Relaxed structures: NiSb with Sn on 1 of 10 Sb sites

The cell and atoms relaxed within their starting symmetry. The learned potential PET-MAD chose the sites of any additives.

The crystal (Ni10Sb9Sn), relaxed in r2SCAN:
{"group": "C2", "cell": {"a": 15.607, "b": 6.801, "c": 6.449, "beta": 93.44}, "sites": [["Ni", "4c", 0.0496, 0.1482, 0.3488], ["Ni", "4c", 0.0507, 0.6511, 0.8525], ["Ni", "4c", 0.1501, 0.148, 0.051], ["Ni", "4c", 0.152, 0.6537, 0.5529], ["Ni", "4c", 0.2497, 0.149, 0.75], ["Sb", "2a", 0, 0.3176, 0], ["Sb", "4c", 0.0995, 0.8144, 0.2033], ["Sb", "4c", 0.0995, 0.9836, 0.7], ["Sb", "4c", 0.1978, 0.3181, 0.402], ["Sb", "4c", 0.1995, 0.4825, 0.9002], ["Sn", "2b", 0, 0.4851, 0.5]]}
